Relaxed point defects in InBiSe3 (Pnma)

Each is one defect in a periodic cell, named by the atoms that it adds and removes. Nearby atoms may have rearranged, and its site needn't be the most stable one. Unless it was free, the lattice is the bulk crystal's, which may come from another functional.

One Bi vacancy (Bi11In12Se36, net moment 1 μB), relaxed in r2SCAN+rVV10:
59
Lattice="-9.8211 -4.0725 0 -19.6422 -20.3623 0 -9.8211 -8.1449 13.6769" pbc="T T T"
Se -22.721 -19.303 0.357
Se -13.073 -11.308 0.467
Se -3.083 -3.057 0.459
In -27.857 -23.448 0.701
In -18.075 -15.285 0.737
In -8.127 -7.093 0.708
Se -19.533 -17.303 1.695
Se -9.691 -5.109 1.694
Se -25.609 -20.665 1.771
Bi -14.652 -13.139 1.817
Se -9.606 -9.159 1.772
Bi -14.825 -8.982 2.112
Se -26.376 -23.297 2.879
Se -16.411 -11.185 2.864
Se -21.578 -19.327 3.994
Se -11.766 -11.185 4.035
Se -11.752 -7.11 4.007
Bi -29.672 -25.423 4.87
Bi -19.875 -17.314 4.875
Bi -10.061 -9.13 4.942
Se -24.648 -21.31 5.238
Se -14.779 -13.264 5.251
Se -14.735 -9.132 5.283
In -32.926 -27.399 6.205
In -23.085 -19.35 6.238
In -13.266 -11.212 6.256
Se -27.862 -23.416 6.509
Se -18.02 -15.25 6.476
Se -8.204 -7.09 6.496
Se -31.093 -25.437 7.246
Se -21.267 -17.307 7.273
Se -11.451 -9.144 7.31
In -26.008 -21.36 7.506
In -16.203 -13.209 7.498
In -6.382 -5.068 7.525
Se -24.508 -23.403 8.49
Se -24.536 -19.31 8.533
Se -14.703 -11.184 8.505
Bi -19.43 -15.242 8.832
Bi -29.236 -23.392 8.899
Bi -9.593 -7.108 8.886
Se -27.515 -21.365 9.717
Se -17.701 -13.217 9.713
Se -27.506 -25.429 9.763
Se -22.436 -21.341 10.777
Se -12.587 -9.189 10.84
Se -22.457 -17.358 10.91
Bi -33.923 -27.488 11.637
Bi -24.205 -19.359 11.613
Bi -14.328 -11.207 11.797
Se -29.266 -27.476 12.118
Se -19.404 -15.229 12.135
Se -29.403 -23.37 12.199
In -30.839 -25.499 13.106
In -11.14 -9.139 13.112
Se -35.88 -29.497 13.209
In -20.925 -17.149 13.158
Se -26.09 -21.481 13.322
Se -16.158 -13.197 13.337
